Relaxed point defects in MoGeSi (Pnma)

Each is one defect in a periodic cell, named by the atoms that it adds and removes. Nearby atoms may have rearranged, and its site needn't be the most stable one. Unless it was free, the lattice is the bulk crystal's, which may come from another functional.

One interstitial H atom (Ge16HMo16Si16), relaxed in r2SCAN with the lattice free:
49
Lattice="6.2052 6.8233 -0.007 -6.2052 6.8233 0.007 6.1958 0 8.4615" pbc="T T T"
Si -2.311 4.279 0.342
Si 3.91 4.279 0.32
Si -2.292 7.686 0.338
Si 3.913 7.695 0.331
Ge -0.434 2.551 1.123
Ge -0.434 6.007 1.123
Ge 5.772 5.983 1.082
Ge -0.433 9.399 1.089
Mo 1.576 0.863 1.445
Mo 1.575 4.279 1.438
Mo 1.576 7.695 1.445
Mo 1.575 11.102 1.439
Mo -1.521 4.279 2.803
Mo 4.673 4.279 2.796
Mo -1.531 7.695 2.812
Mo 4.674 7.686 2.805
Ge 2.673 9.4 3.146
Ge 2.673 12.804 3.146
Ge 2.669 2.573 3.156
Ge 2.669 5.985 3.156
Si 0.809 4.279 3.917
Si 0.809 7.699 3.909
Si 7.014 7.683 3.902
Si 0.795 11.102 3.888
Si 5.394 2.578 4.564
Si -0.795 5.998 4.564
Si 5.394 5.979 4.564
Si 5.41 9.383 4.557
Ge 3.528 0.867 5.319
Ge 3.522 4.279 5.319
Ge 3.528 7.691 5.319
Ge 3.603 11.102 5.282
Mo 1.525 5.991 5.677
Mo 7.738 5.972 5.68
Mo 1.533 9.409 5.687
Mo 7.73 9.391 5.669
H 7.947 4.279 6.379
Mo 4.62 2.572 7.034
Mo 4.62 5.986 7.034
Mo 4.623 9.394 7.03
Mo 4.623 12.81 7.03
Ge 0.42 7.69 7.394
Ge 6.625 7.691 7.387
Ge 6.628 11.102 7.379
Ge 6.512 4.279 7.536
Si 2.284 5.988 8.146
Si 8.489 9.394 8.139
Si 8.502 6.002 8.155
Si 2.297 9.379 8.162
